Relaxed structures: RuTi on amorphous Al2O3

The learned potential PET-MAD made the oxide and the electrode by melting and quenching. DFT then relaxed the atoms toward forces of 0.1 eV/Å.

A periodic stack of oxide and electrode (Al58O87Ru39Ti39), relaxed in r2SCAN:
223
Lattice="10.5 0 0 0 10.5 0 0 0 26.5781" pbc="T T T"
O 10.391 9.774 0.031
O 7.823 8.061 0.063
O 2.153 5.435 0.524
Al 10.171 3.005 0.687
O 7.125 5.383 0.697
Al 0.555 6.03 0.692
O 4.59 1.25 1.101
O 9.351 1.45 1.259
O 1.434 2.685 1.338
O 4.348 4.16 1.269
O 10.076 4.735 1.376
O 2.974 9.297 1.377
O 7 10.364 1.448
O 6.773 2.825 1.456
Al 5.236 10.033 1.472
Al 10.188 10.441 1.687
Al 7.559 8.632 1.761
Al 7.705 1.404 1.905
O 0.606 7.368 1.933
O 5.771 8.282 1.895
Al 3.071 5.157 1.978
Al 5.072 2.726 2.052
Al 2.188 8.009 2.394
O 9.17 9.216 2.443
Al 7.157 5.586 2.452
O 3.415 6.811 2.517
O 8.065 7.095 2.677
O 0.977 0.129 2.825
Al 2.873 10.459 2.933
Al 9.704 4.472 3.122
Al 1.496 2.743 3.175
Al 4.964 7.369 3.176
Al 9.724 7.568 3.199
O 4.702 10.262 3.202
O 10.285 2.913 3.294
O 7.987 4.323 3.333
O 5.652 5.773 3.343
O 2.965 1.686 3.409
O 2.347 4.391 3.41
O 7.621 1.516 3.637
O 5.453 3.147 3.73
O 2.314 8.947 3.856
O 10.11 5.917 3.985
Al 7.171 3.159 4.458
Al 0.773 9.774 4.558
Al 5.006 4.626 4.725
O 5.108 8.182 4.752
O 10.397 8.19 4.794
Al 5.365 9.971 4.853
O 9.963 0.455 5.126
Al 8.249 0.791 5.125
Al 3.079 1.809 5.209
O 1.484 2.791 5.176
O 3.735 5.849 5.245
Al 2.347 4.556 5.279
O 1.874 0.265 5.631
O 6.554 4.519 5.563
Al 10.318 6.521 5.64
O 7.01 10.093 5.595
O 3.827 3.437 5.722
O 4.324 0.596 5.758
O 7.897 2.348 5.928
Al 4.381 7.275 6.119
Al 0.549 1.506 6.217
O 1.207 5.55 6.272
O 8.818 6.303 6.595
Al 7.143 5.465 6.937
O 3.627 8.612 7
O 5.623 6.487 7.102
Al 3.108 10.426 7.079
Ti 4.17 2.741 7.665
Ti 7.318 9.985 7.707
Ti 7.924 2.357 7.895
Ru 1.71 2.069 8.34
Ti 1.478 5.136 8.332
Ru 9.63 0.787 8.375
Ti 9.283 6.09 8.53
Ru 5.447 0.692 8.554
Ru 10.194 3.632 8.793
Ti 5.163 5.838 8.945
Ru 1.35 9.793 8.902
Ti 3.836 8.631 9.004
Ru 7.525 4.478 9.291
Ru 3.434 3.787 9.568
Ru 6.524 8.511 9.6
Ti 3.046 0.814 9.864
Ru 0.448 7.4 9.904
Ti 9.06 8.813 9.941
Ru 2.93 6.522 9.995
Ti 5.849 2.757 10.108
Ru 7.598 0.477 10.202
Ti 0.165 0.575 10.672
Ru 8.925 2.488 10.731
Ti 7.319 6.483 10.735
Ru 1.273 2.927 10.995
Ti 10.199 4.945 11.041
Ru 5.184 10.446 10.976
Ru 5.194 5.045 11.315
Ru 2.451 9.187 11.272
Ti 4.42 7.537 11.799
Ti 2.657 4.697 11.854
Ru 7.709 4.196 12.122
Ti 6.947 9.133 12.134
Ti 3.874 2.273 12.308
Ru 9.196 6.905 12.355
Ti 1.488 7.116 12.364
Ru 10.465 9.012 12.353
Ti 6.838 1.594 12.569
Ru 1.672 0.855 12.763
Ru 8.916 0.447 12.899
Ti 9.965 2.638 13.079
Ru 6.575 6.555 13.144
Ti 4.178 10.181 13.146
Ru 0.706 4.995 13.484
Ti 5.721 4.111 13.662
Ru 2.381 8.72 14.093
Ti 8.648 5.208 14.18
Ru 2.717 3.445 14.327
Ti 3.437 6 14.383
Ru 5.185 8.242 14.415
Ti 8.286 8.194 14.442
Ru 5.11 1.839 14.498
Ti 0.13 10.321 14.57
Ru 6.76 10.309 14.645
Ti 2.56 1.183 15.134
Ti 0.545 7.226 15.212
Ti 8.327 1.468 15.51
Ru 0.268 2.863 15.517
Ti 6.075 6.266 15.664
Ru 7.46 3.811 15.943
Ru 4.609 4.069 16.044
Ru 1.602 5.319 16.047
Ru 4.325 10.115 16.081
Ru 3.495 7.57 16.334
Ru 9.089 9.63 16.387
Ru 1.44 9.384 16.621
Ru 8.352 6.889 16.747
Ti 6.423 9.003 16.773
Ti 9.699 4.757 16.928
Ti 5.045 1.774 17.045
Ti 0.31 1.025 17.184
Ti 2.361 3.264 17.346
Ti 3.939 5.634 17.688
Ru 2.747 1.035 17.892
Ti 6.955 4.869 18.023
Ti 10.136 7.974 17.974
Ru 5.845 7.068 18.209
Ti 3.449 9.069 18.23
O 2.627 4.589 18.796
Al 9.069 3.963 19.787
O 7.201 4.437 19.926
Al 1.819 1.725 20.082
O 9.612 7.826 20.096
O 4.012 8.83 20.119
O 7.013 9.75 20.211
O 6.51 7.108 20.334
O 8.534 2.205 20.38
Al 2.635 5.207 20.393
O 0.491 2.939 20.511
Al 7.888 8.175 20.47
O 1.921 6.821 20.631
Al 6.068 5.477 20.783
O 0.718 0.464 20.906
Al 7.445 0.897 20.852
O 4.332 5.206 20.918
Al 5.309 9.798 20.855
O 9.933 5.146 21.094
Al 0.174 6.798 21.143
O 5.716 1.067 21.307
Al 9.931 1.584 21.364
Al 3.299 7.953 21.534
O 2.915 1.397 21.761
O 8.722 0.313 21.985
O 2.136 4.465 21.973
Al 0.42 3.991 22.144
O 2.042 8.926 22.237
Al 1.768 0.152 22.261
O 7.903 8.149 22.315
O 4.812 9.225 22.423
Al 4.495 1.731 22.466
O 6.497 5.46 22.559
Al 3.687 4.94 22.748
O 10.403 2.417 22.849
O 4.826 3.427 22.844
O 3.731 6.802 22.801
O 0.271 7.058 22.966
Al 8.523 9.582 23.214
Al 6.927 7.026 23.265
O 7.698 2.813 23.562
Al 6.373 3.961 23.557
Al 1.112 8.526 23.719
O 10.177 4.584 23.823
O 1.047 10.38 23.841
O 4.681 0.868 24.007
O 7.074 10.175 24.048
Al 5.37 9.631 24.073
Al 9.755 6.202 24.24
O 9.67 8.801 24.303
Al 9.595 2.944 24.397
O 5.727 7.796 24.352
Al 7.519 1.315 24.543
O 3.487 5.186 24.512
O 7.972 6.42 24.57
Al 3.959 6.947 24.624
O 9.211 1.051 24.756
O 2.57 8.243 24.985
O 6.02 4.353 25.246
Al 0.341 0.568 25.31
O 0.561 2.442 25.614
O 3.686 2.826 25.743
Al 4.79 1.372 25.794
O 6.48 1.879 25.779
O 10.33 6.826 25.858
O 8.826 3.433 26.03
Al 4.295 4.614 25.993
Al 9.43 8.393 25.991
O 4.735 9.895 25.976
O 2.122 0.543 26.064
Al 6.685 6.656 26.054
O 4.845 6.44 26.175
Al 2.98 9.526 26.187
Al 2.174 2.284 26.394
Al 7.137 3.655 26.491

A periodic stack of oxide and electrode (Al58O87Ru39Ti39), relaxed in r2SCAN:
223
Lattice="10.5 0 0 0 10.5 0 0 0 27.2712" pbc="T T T"
O 9.635 0.01 0.001
O 7.141 8.807 0.044
Al 3.137 6.266 0.296
Al 0.727 0.841 0.366
O 3.841 4.534 0.373
O 6.514 3.7 0.458
O 9.273 5.159 0.56
O 4.365 1.646 0.684
O 6.556 6.198 0.704
Al 6.133 1.999 0.767
O 2.088 10.184 0.844
Al 3.931 10.375 0.839
Al 3.171 2.955 0.871
O 10.235 8.029 1.008
Al 1.512 8.316 0.979
O 1.573 6.265 1.119
Al 7.626 4.888 1.22
Al 6.004 7.929 1.287
O 4.303 7.107 1.498
Al 10.396 6.096 1.651
O 0.086 1.55 1.908
O 5.258 9.749 1.855
O 6.6 1.617 2.415
O 2.618 2.92 2.566
O 2.149 8.24 2.674
Al 0.825 2.914 2.812
O 7.859 4.3 2.841
O 0.404 4.646 2.8
O 6.905 8.082 2.815
O 8.49 10.041 2.774
O 9.241 6.737 2.941
Al 6.622 10.343 2.96
Al 3.488 7.008 3.084
Al 9.674 0.816 3.421
Al 8.624 8.373 3.41
Al 7.052 2.911 3.678
O 2.978 5.421 3.656
O 5.269 3.365 4.1
Al 3.401 3.658 4.103
Al 8.452 5.515 4.056
Al 1.455 8.784 4.164
O 8.361 1.743 4.251
O 0.37 2.014 4.252
O 4.467 7.736 4.322
Al 1.115 5.378 4.364
O 0.034 9.85 4.378
Al 6.286 7.884 4.527
O 6.794 6.069 4.616
O 6.24 9.898 4.629
O 1.27 7.158 4.901
O 9.869 5.296 5.092
O 8.211 8.132 5.102
O 2.659 9.552 5.14
O 1.845 3.931 5.192
O 3.652 2.097 5.422
O 7.512 3.717 5.405
Al 0.853 2.605 5.835
Al 5.272 2.694 5.816
Al 4.106 8.523 5.924
Al 3.062 0.558 6.009
Al 8.312 2.154 6.036
Al 6.641 5.104 6.094
Al 0.081 10.296 6.199
O 6.529 1.547 6.276
O 5.897 8.041 6.316
O 1.401 1.014 6.478
Al 6.215 10.253 6.496
O 9.87 3.173 6.642
O 9.19 0.704 6.737
O 5.235 4.234 6.727
Al 1.352 7.409 6.673
O 4.422 10.173 6.695
Al 7.684 7.816 6.803
Al 9.633 4.999 6.853
O 7.991 5.948 6.958
O 3.053 7.62 7.044
O 0.328 8.792 7.054
O 0.582 6.01 7.353
Ti 4.74 4.399 8.656
Ti 9.133 0.846 8.792
Ti 9.877 8.544 8.919
Ru 9.545 3.548 8.984
Ti 3.589 7.449 8.95
Ru 7.388 8.671 9.006
Ti 8.034 5.976 9.118
Ti 0.637 5.583 9.251
Ru 6.818 0.623 9.397
Ru 5.59 6.585 9.539
Ti 7.255 2.978 9.719
Ru 4.247 2.449 10.136
Ru 2.991 5.144 10.239
Ru 1.517 2.164 10.255
Ti 2.992 0.094 10.501
Ru 0.181 10.089 10.604
Ru 2.147 8.188 10.72
Ru 9.954 7.059 10.903
Ru 5.085 8.978 10.905
Ru 5.847 4.458 11.144
Ti 8.248 9.602 11.08
Ru 8.346 4.721 11.225
Ru 8.964 1.839 11.27
Ti 0.195 3.795 11.388
Ru 7.268 7.165 11.457
Ti 5.946 1.192 11.582
Ti 4.598 6.464 11.928
Ti 1.705 6.197 11.991
Ti 2.959 3.359 12.169
Ti 1.032 1.2 12.453
Ru 3.805 0.798 12.83
Ti 0.365 8.676 12.871
Ti 3.36 8.828 12.852
Ti 7.733 3.075 13.137
Ti 6.184 8.842 13.199
Ti 9.431 5.712 13.289
Ru 5.048 3.337 13.36
Ti 8.747 0.365 13.467
Ru 8.604 8.19 13.478
Ti 6.585 5.622 13.72
Ru 10.294 2.943 13.798
Ru 1.408 5.096 13.935
Ru 1.715 10.062 14.304
Ti 5.9 1.025 14.46
Ru 5.102 7.351 14.838
Ti 3.78 5.114 14.863
Ti 3.013 2.251 15.028
Ru 8.381 4.526 15.199
Ru 8.167 1.757 15.35
Ti 2.208 7.603 15.309
Ru 10.21 6.852 15.394
Ti 0.215 1.513 15.645
Ti 9.944 9.272 15.644
Ti 4.326 9.635 15.603
Ru 7.127 9.606 15.573
Ti 7.691 7.191 15.722
Ti 5.892 3.291 15.812
Ti 0.709 4.363 16.094
Ru 6.101 5.457 16.733
Ru 1.984 10.312 16.813
Ru 4.025 1.455 17.044
Ru 3.751 6.748 17.127
Ru 3.688 4.074 17.159
Ru 6.37 0.884 17.27
Ru 1.564 2.43 17.494
Ru 9.317 5.501 17.516
Ru 0.994 7.539 17.5
Ru 9.208 0.854 17.634
Ru 7.776 3.257 17.599
Ru 5.882 8.398 17.654
Ru 8.797 8.398 17.685
Ti 3.297 8.874 18.201
Ti 1.903 5.495 18.462
Ti 0.394 9.807 18.53
Ti 10.083 3.163 18.586
Ti 7.195 6.484 18.609
Ti 5.822 3.137 18.785
Ti 7.66 10.08 19.033
Al 10.051 6.93 19.387
O 3.357 8.976 20.111
O 1.677 5.364 20.367
Al 4.926 8.105 20.403
O 0.06 2.829 20.469
O 7.03 6.095 20.484
O 0.587 9.972 20.54
Al 9.983 1.077 20.626
O 8.631 10.322 20.734
O 6.016 3.366 20.807
O 4.542 6.296 21.101
O 9.566 7.289 21.088
Al 2.034 9.177 21.227
Al 0.907 4.066 21.408
Al 5.864 5.077 21.499
Al 9.459 9.022 21.618
Al 2.916 5.795 21.658
Al 7.978 6.808 21.777
O 2.105 7.528 21.895
O 2.566 3.865 22.034
O 5.159 9.187 21.967
O 6.984 0.881 22.379
Al 5.98 2.431 22.425
O 7.865 8.456 22.444
O 10.021 1.302 22.502
O 2.42 10.325 22.533
O 0.044 4.872 22.669
O 7.11 5.704 22.843
Al 6.664 9.678 22.797
O 5.033 4.062 22.943
O 4.47 1.475 23.006
O 10.487 9.292 23.003
Al 3.287 2.804 23.242
Al 4.11 10.107 23.184
Al 8.419 1.496 23.269
Al 0.928 0.451 23.503
O 7.492 3.019 23.45
O 3.268 5.997 23.519
Al 2.314 7.458 23.609
O 1.763 2.023 23.997
Al 7.404 4.621 24.177
Al 0.05 5.513 24.235
O 3.416 8.683 24.243
Al 4.425 4.996 24.41
O 0.792 7.134 24.43
O 5.855 9.789 24.385
O 8.463 0.542 24.695
Al 10.45 8.781 24.7
O 3.412 3.624 24.915
O 8.917 5.085 24.974
O 0.871 10.23 25.152
O 6.016 4.795 25.281
Al 1.825 3.044 25.435
O 0.771 4.468 25.565
O 9.143 8.241 25.628
Al 3.837 8.214 25.851
O 4.346 6.446 26.089
Al 6.311 9.915 26.092
Al 8.637 1.115 26.288
Al 9.677 4.263 26.358
O 9.416 2.604 26.55
O 4.621 9.562 26.658
O 6.891 0.974 26.813
O 2.474 7.871 26.847
Al 5.504 5.112 26.964
O 1.813 2.318 27.093
Al 8.999 8.807 27.22

A periodic stack of oxide and electrode (Al58O87Ru39Ti39), relaxed in r2SCAN:
223
Lattice="10.5 0 0 0 10.5 0 0 0 27.0037" pbc="T T T"
O 6.801 3.838 0.037
O 10.321 7.218 0.037
O 4.592 2.189 0.073
O 4.028 5.16 0.197
O 5.952 10.185 0.207
Al 5.892 8.48 0.371
O 0.503 1.456 0.549
Al 5.153 3.829 0.465
Al 0.66 3.234 0.715
O 7.623 8.014 0.743
Al 2.445 5.102 0.992
Al 5.704 1.095 1.094
O 4.38 8.157 1.187
O 0.604 9.371 1.225
Al 7.918 3.397 1.274
O 9.671 3.745 1.524
O 2.24 3.446 1.608
O 7.379 1.685 1.7
Al 0.382 7.639 1.837
O 1.713 6.387 1.902
Al 0.824 0.43 2.015
O 4.889 3.873 2.239
O 9.335 6.775 2.49
O 4.754 1.249 2.61
O 7.61 4.523 2.582
O 6.103 6.789 2.563
Al 7.73 7.643 2.589
Al 3.47 2.65 2.667
O 2.319 0.924 2.791
Al 4.518 7.645 2.822
Al 8.127 0.619 2.909
O 9.898 0.635 3.033
Al 5.988 5.044 3.002
Al 9.415 5.01 3.045
O 7.564 9.441 3.066
Al 3.726 0.172 3.577
O 3.626 6.38 3.69
O 0.641 4.78 3.752
Al 1.796 6.206 3.781
O 0.935 7.819 3.763
O 4.332 9.051 3.927
O 3.107 3.263 4.297
O 7.612 7.487 4.585
O 7.992 1.017 4.659
O 8.705 4.941 4.747
O 5.816 5.257 4.72
Al 9.986 0.743 4.862
Al 7.669 9.215 4.897
O 10.372 2.498 4.986
Al 1.38 3.652 5.111
Al 0.438 8.688 5.215
O 1.108 10.372 5.244
O 3.811 0.584 5.302
Al 7.353 5.944 5.336
O 9.363 9.498 5.291
Al 4.176 5.898 5.427
O 2.229 5.567 5.537
Al 9.266 3.648 5.784
Al 4.567 9.234 5.837
Al 3.921 2.826 5.879
O 6.354 9.894 5.966
O 5.622 2.442 6.052
Al 6.98 1.277 6.158
O 4.672 7.462 6.153
Al 2.339 0.497 6.383
O 2.227 2.451 6.397
O 7.925 2.927 6.627
O 0.13 4.44 6.609
O 0.759 7.652 6.599
O 4.345 4.519 6.667
O 7.214 5.445 6.989
Al 1.175 5.914 7.007
O 3.188 9.492 7.12
Al 6.291 3.816 7.181
Ru 5.231 7.735 8.314
Ti 1.826 8.3 8.292
Ti 6.978 9.514 8.291
Ti 9.954 0.282 8.365
Ru 1.532 1.684 8.358
Ru 8.059 1.667 8.431
Ti 0.028 3.883 8.617
Ti 4.068 5.102 8.635
Ru 9.295 8.402 8.56
Ti 7.207 6.52 8.654
Ti 3.527 10.397 9.109
Ru 4.076 2.414 9.258
Ru 1.526 5.61 9.416
Ru 6.028 0.841 9.732
Ru 6.192 4.044 9.676
Ru 1.193 9.906 10.08
Ru 3.225 7.45 10.232
Ti 0.082 7.44 10.423
Ru 10.204 1.938 10.457
Ti 2.026 2.805 10.451
Ru 9.427 4.948 10.57
Ru 5.645 6.408 10.623
Ti 8.719 10.194 10.802
Ti 7.87 2.659 10.932
Ti 5.588 8.991 10.94
Ru 8.042 7.773 10.993
Ru 3.437 4.715 11.066
Ti 5.033 2.801 11.524
Ru 3.594 0.64 11.641
Ti 2.603 8.887 12.046
Ru 7.248 4.999 12.056
Ru 6.483 0.738 12.23
Ti 1.026 0.93 12.405
Ru 1.387 6.226 12.38
Ti 9.899 3.569 12.66
Ti 4.026 6.489 12.691
Ru 10.365 8.947 12.667
Ti 9.281 6.551 12.77
Ru 8.997 1.204 13.087
Ru 6.362 7.154 13.14
Ti 2.296 3.899 13.322
Ti 7.731 9.23 13.361
Ru 4.987 9.472 13.487
Ru 4.75 4.064 13.61
Ti 7.035 3.139 13.736
Ti 4.258 1.462 14.1
Ru 2.379 10.139 14.325
Ti 1.215 7.674 14.397
Ru 0.906 2.256 14.532
Ru 8.071 5.506 14.676
Ru 6.752 0.721 14.947
Ti 10.298 10.369 14.862
Ti 3.953 7.891 15.019
Ti 10.443 5.067 15.059
Ru 2.729 5.704 15.205
Ti 5.582 5.554 15.261
Ti 8.971 2.384 15.532
Ru 6.606 8.118 15.577
Ti 9.126 7.694 15.683
Ru 3.461 3.149 15.834
Ti 2.258 1.044 16.401
Ti 5.8 2.519 16.405
Ti 4.989 10.015 16.384
Ru 0.971 3.941 16.821
Ru 7.659 4.147 16.824
Ru 2.654 8.8 16.816
Ti 7.943 10.27 16.769
Ru 10.317 1.228 17.08
Ru 10.483 9.102 17.055
Ti 1.268 6.674 17.152
Ti 7.094 6.546 17.489
Ru 5.093 4.923 17.611
Ti 4.259 7.292 17.947
Ru 9.437 6.17 17.975
Ti 2.83 4.429 18.07
Ti 9.45 3.543 18.218
Ru 6.481 9.163 18.22
Ti 8.774 8.412 18.74
Al 7.016 4.063 19.575
O 4.059 7.497 19.898
O 8.63 3.272 19.985
O 2.4 4.677 20.036
O 5.695 10.099 19.963
O 6.022 2.625 20.446
O 0.6 2.24 20.551
Al 8.879 6.392 20.63
O 1.373 7.06 20.623
Al 4.369 9.125 20.572
O 2.748 9.877 20.567
O 0.233 10.157 20.634
Al 3.064 6.206 20.652
O 8.687 8.268 20.737
Al 6.502 0.913 20.787
Al 1.344 8.786 20.765
O 3.073 2.202 20.854
O 7.368 5.391 20.933
Al 1.77 0.843 20.983
O 8.28 0.772 20.982
Al 1.779 3.435 21.049
Al 9.407 2.192 21.093
Al 4.523 3.119 21.282
O 4.702 4.901 21.348
Al 9.177 9.793 21.444
Al 6.232 5.124 22.263
O 9.761 6.209 22.254
O 4.708 8.745 22.26
O 5.871 0.721 22.426
O 2.842 6.519 22.426
Al 1.024 6.864 22.53
O 1.023 8.635 22.56
O 1.526 0.81 22.764
O 9.724 2.545 22.804
O 1.736 3.73 22.814
O 4.461 3.017 23.093
O 6.874 3.633 23.124
Al 4.194 7.265 23.244
O 9.288 9.955 23.206
O 5.965 6.594 23.288
Al 5.161 9.911 23.594
Al 0.568 10.017 23.64
Al 5.89 2.035 23.655
Al 0.98 2.234 23.739
Al 8.412 3.084 23.882
Al 3.193 3.96 23.902
Al 9.446 5.944 24.02
O 0.646 6.366 24.311
O 6.757 9.286 24.284
O 7.563 1.586 24.454
O 3.856 5.507 24.517
O 3.95 8.59 24.519
O 4.79 0.871 24.618
Al 6.75 7.527 24.571
Al 8.197 10.406 24.574
O 9.1 4.419 24.693
O 0.196 1.077 24.855
O 8.435 7.179 24.948
O 2.518 2.662 24.975
O 0.994 9.179 25.166
Al 2.656 8.935 25.701
Al 3.571 1.416 25.774
Al 0.982 6.382 26.022
Al 4.132 6.426 25.991
O 5.704 7.27 25.993
O 9.091 9.815 26.037
Al 0.423 0.042 26.317
O 2.55 7.218 26.267
O 2.646 0.063 26.376
Al 8.9 8.094 26.509
O 1.185 4.747 26.756

A periodic stack of oxide and electrode (Al58O87Ru39Ti39), relaxed in r2SCAN:
223
Lattice="10.5 0 0 0 10.5 0 0 0 27.3762" pbc="T T T"
O 1.705 1.089 0.189
O 7.044 1.719 0.177
Al 1.393 8.077 0.22
O 4.482 2.721 0.448
Al 3.607 1.161 0.456
O 5.579 7.4 0.539
O 7.903 9.554 0.528
Al 1.921 5.327 0.648
Al 9.167 5.116 0.679
Al 4.462 8.787 0.786
O 5.029 10.464 0.807
Al 6.146 3.127 0.946
O 8.512 3.491 1.085
O 8.17 6.34 1.238
Al 6.776 0.276 1.253
O 0.294 4.915 1.305
O 2.131 6.908 1.414
Al 9.569 9.441 1.369
O 9.838 0.724 1.487
Al 6.549 6.385 1.723
O 0.974 9.262 1.755
Al 1.182 0.598 1.915
O 5.735 4.7 1.862
Al 8.999 2.126 2.145
O 2.515 4.334 2.157
O 2.891 1.219 2.277
O 3.873 8.748 2.445
O 7.333 1.608 2.642
Al 4.17 4.566 2.739
Al 0.885 4.157 2.882
Al 2.863 7.389 2.915
O 9.19 8.806 2.996
O 6.493 9.808 3.018
O 10.427 2.7 3.066
O 6.546 7.229 3.239
O 4.008 6.165 3.458
Al 4.84 9.515 3.719
O 0.762 0.259 3.774
Al 3.472 1.869 3.828
Al 0.345 9.013 3.755
O 4.427 3.39 3.991
Al 7.655 8.616 3.975
O 1.722 7.851 4.091
O 4.759 0.7 4.226
Al 6.67 0.941 4.22
O 0.801 4.886 4.497
Al 5.345 6.829 4.482
O 2.064 2.541 4.712
Al 0.435 1.707 4.767
O 4.843 8.38 4.999
O 7.763 10.271 5.126
O 6.545 2.406 5.25
O 9.225 1.994 5.309
O 5.842 5.442 5.407
O 7.797 7.418 5.41
O 10.315 8.444 5.355
Al 5.333 3.707 5.69
Al 2.228 4.193 5.779
Al 1.299 7.378 5.787
O 8.526 4.565 5.91
Al 10.233 4.81 5.933
Al 7.875 2.926 6.331
Al 8.916 0.527 6.353
O 2.317 5.969 6.351
Al 7.274 5.861 6.466
Al 9.059 7.901 6.543
O 0.527 0.834 6.585
O 3.756 3.632 6.577
O 0.775 3.589 6.748
O 10.319 6.41 6.732
O 1.79 8.493 7.108
O 6.489 3.853 7.216
O 9.332 9.564 7.312
O 8.237 1.672 7.622
Al 0.716 9.811 7.68
Al 0.85 2.119 7.937
Ti 2.232 6.946 8.39
Ti 3.485 3.563 8.549
Ti 9.85 6.249 8.719
Ru 7.61 6.91 8.826
Ti 6.561 4.529 9.016
Ti 8.93 9.048 9.223
Ti 5.398 7.979 9.339
Ti 8.664 1.887 9.617
Ti 5.518 0.922 9.839
Ru 2.877 1.789 9.789
Ru 0.174 0.496 9.997
Ti 2.57 9.934 9.994
Ru 0.517 3.193 10.204
Ru 8.808 4.563 10.201
Ru 0.451 8.208 10.163
Ti 3.953 5.536 10.285
Ru 1.192 5.701 10.338
Ru 3.247 7.718 10.605
Ru 5.228 3.245 10.712
Ru 7.112 9.034 10.799
Ru 6.179 6.207 11.025
Ru 4.678 9.875 11.447
Ru 2.652 3.771 11.547
Ti 8.594 6.841 11.456
Ru 6.834 1.03 11.919
Ti 7.433 3.799 11.942
Ti 9.322 9.874 11.906
Ti 1.27 1.501 12.074
Ru 9.453 2.078 12.29
Ru 1.803 9.401 12.33
Ti 4.15 1.706 12.426
Ti 10.437 4.355 12.514
Ti 2.191 6.324 12.671
Ru 0.057 7.312 12.797
Ti 4.797 4.935 12.855
Ti 6.922 8.718 13.248
Ti 4.136 8.289 13.284
Ru 5.913 2.792 13.797
Ru 6.856 5.685 13.753
Ru 0.018 0.106 14.021
Ti 2.582 3.823 14.07
Ti 2.61 0.114 14.326
Ru 5.25 0.129 14.314
Ru 8.014 1.033 14.313
Ti 9.03 6.31 14.613
Ru 8.855 8.741 14.79
Ru 0.705 5.17 14.928
Ru 3.552 6.367 14.875
Ti 0.202 2.311 14.969
Ti 8.083 3.532 14.951
Ti 1.139 8.008 15.184
Ru 3.697 2.278 15.346
Ru 5.947 7.774 15.271
Ti 5.215 4.499 15.658
Ru 3.438 8.865 15.913
Ti 6.847 10.216 16.202
Ru 6.274 2.141 16.341
Ru 1.485 0.52 16.451
Ru 7.422 5.843 16.518
Ti 9.808 9.967 16.664
Ti 2.485 5.602 16.872
Ti 4.112 0.555 17.028
Ru 9.018 1.869 17.026
Ru 10.045 7.064 17.001
Ti 10.008 4.479 17.119
Ru 1.729 3.204 17.17
Ru 7.654 8.288 17.527
Ti 5.027 8.181 17.71
Ti 7.29 3.962 17.865
Ru 5.029 5.636 17.892
Ti 1.804 9.169 18.132
Ti 4.007 3.487 18.262
Ru 5.755 10.255 18.566
Ti 0.361 1.498 18.703
Ru 9.768 8.947 18.947
Ti 8.187 0.268 18.974
Ru 2.624 0.807 18.966
O 8.807 4.714 19.082
Al 0.781 6.406 19.066
Ti 8.131 6.692 19.091
O 1.166 7.944 19.942
O 4.084 3.633 20.297
Al 9.854 4.033 20.309
O 10.376 2.335 20.446
Al 4.801 5.338 20.409
O 0.72 5.183 20.509
O 8.103 7.474 20.927
O 8.243 0.475 21.044
O 2.574 0.948 21.087
Al 3.324 2.516 21.381
O 6.269 5.47 21.469
Al 8.645 9.193 21.478
Al 9.107 1.888 21.618
O 8.641 3.657 21.608
O 3.551 6.07 21.613
Al 1.134 8.24 21.671
Al 1.968 5.281 21.805
O 2.761 8.852 22.009
Al 3.492 10.494 22.233
Al 6.971 7.108 22.301
O 2.314 3.595 22.41
O 4.385 1.672 22.533
Al 7.301 4.444 22.502
O 10.272 9.092 22.457
O 1.244 6.696 22.661
Al 3.686 7.495 22.796
O 5.411 7.752 22.869
O 7.515 8.904 22.889
O 9.487 1.645 23.323
O 7.772 5.902 23.45
O 6.72 3.198 23.501
O 4.288 9.943 23.68
Al 6.009 9.346 23.813
Al 5.48 2.074 23.865
O 6.579 0.648 24.239
Al 2.646 3.457 24.186
O 10.217 4.696 24.193
Al 10.325 9.066 24.271
O 2.378 5.163 24.419
Al 0.847 6.117 24.399
Al 8.303 0.912 24.539
Al 10.165 2.945 24.458
O 3.156 7.659 24.528
O 10.039 7.314 24.66
O 4.261 3.092 24.85
O 1.354 2.391 24.873
Al 8.74 6.01 24.943
O 1.217 9.917 24.942
O 8.927 9.839 25.119
Al 3.676 9.302 25.318
O 5.487 8.771 25.507
O 8.948 2.233 25.585
O 4.929 5.876 25.644
Al 3.151 6.223 25.664
Al 1.76 0.842 25.815
O 7.695 7.263 25.861
O 3.502 0.532 25.975
Al 5.955 7.192 26.149
Al 4.69 4.071 26.343
O 8.881 4.83 26.328
O 1.455 6.557 26.395
Al 8.549 8.696 26.475
Al 7.996 3.168 26.709
O 6.416 3.981 26.735
O 3.17 4.82 26.919
O 3.094 8.646 27.02
O 10.112 8.457 27.284
